Relaxed structures: P-3m1 SnS2(0001) on F-43m BN(110)

4 cells of SnS2(0001) on 5 of BN(110), with [11-20] along [001]; the film is strained by +0.6% and −1.5% in the plane and +0.7% along its normal. The learned potential PET-MAD placed the film on the substrate, for up to three pairs of terminations. DFT then relaxed up to 6 Å on each side of the interface, with the rest of the substrate held and the rest of the film rigid, and the same atoms of each slab alone.

The strained slab of P-3m1 SnS2(0001) alone (32 S and 16 Sn atoms), relaxed in r2SCAN+rVV10:
48
Lattice="0 3.6106 0 -12.7653 0 0 0 0 34.56" pbc="T T F"
S -11.503 0.316 6.873
S -5.12 0.316 6.873
S -8.311 2.122 6.873
S -1.929 2.122 6.873
Sn -7.247 0.317 8.343
Sn -0.864 0.317 8.343
Sn -10.438 2.122 8.343
Sn -4.055 2.122 8.343
S -9.375 0.317 9.812
S -2.993 0.317 9.812
S -12.567 2.122 9.812
S -6.184 2.122 9.812
S -11.489 0.315 12.82
S -5.106 0.315 12.82
S -8.297 2.12 12.82
S -1.915 2.12 12.82
Sn -7.236 0.316 14.291
Sn -0.854 0.316 14.291
Sn -10.428 2.121 14.291
Sn -4.045 2.121 14.291
S -9.367 0.316 15.761
S -2.984 0.316 15.761
S -12.558 2.121 15.761
S -6.176 2.121 15.761
S -11.489 0.315 18.792
S -5.106 0.315 18.792
S -8.297 2.12 18.792
S -1.915 2.12 18.792
Sn -7.236 0.316 20.263
Sn -0.854 0.316 20.263
Sn -10.428 2.121 20.263
Sn -4.045 2.121 20.263
S -9.367 0.316 21.733
S -2.984 0.316 21.733
S -12.558 2.121 21.733
S -6.176 2.121 21.733
S -11.476 0.322 24.747
S -5.093 0.322 24.747
S -8.285 2.127 24.747
S -1.902 2.127 24.747
Sn -7.219 0.324 26.216
Sn -0.836 0.324 26.216
Sn -10.41 2.129 26.216
Sn -4.028 2.129 26.216
S -9.348 0.323 27.686
S -2.965 0.323 27.686
S -12.539 2.129 27.686
S -6.157 2.129 27.686
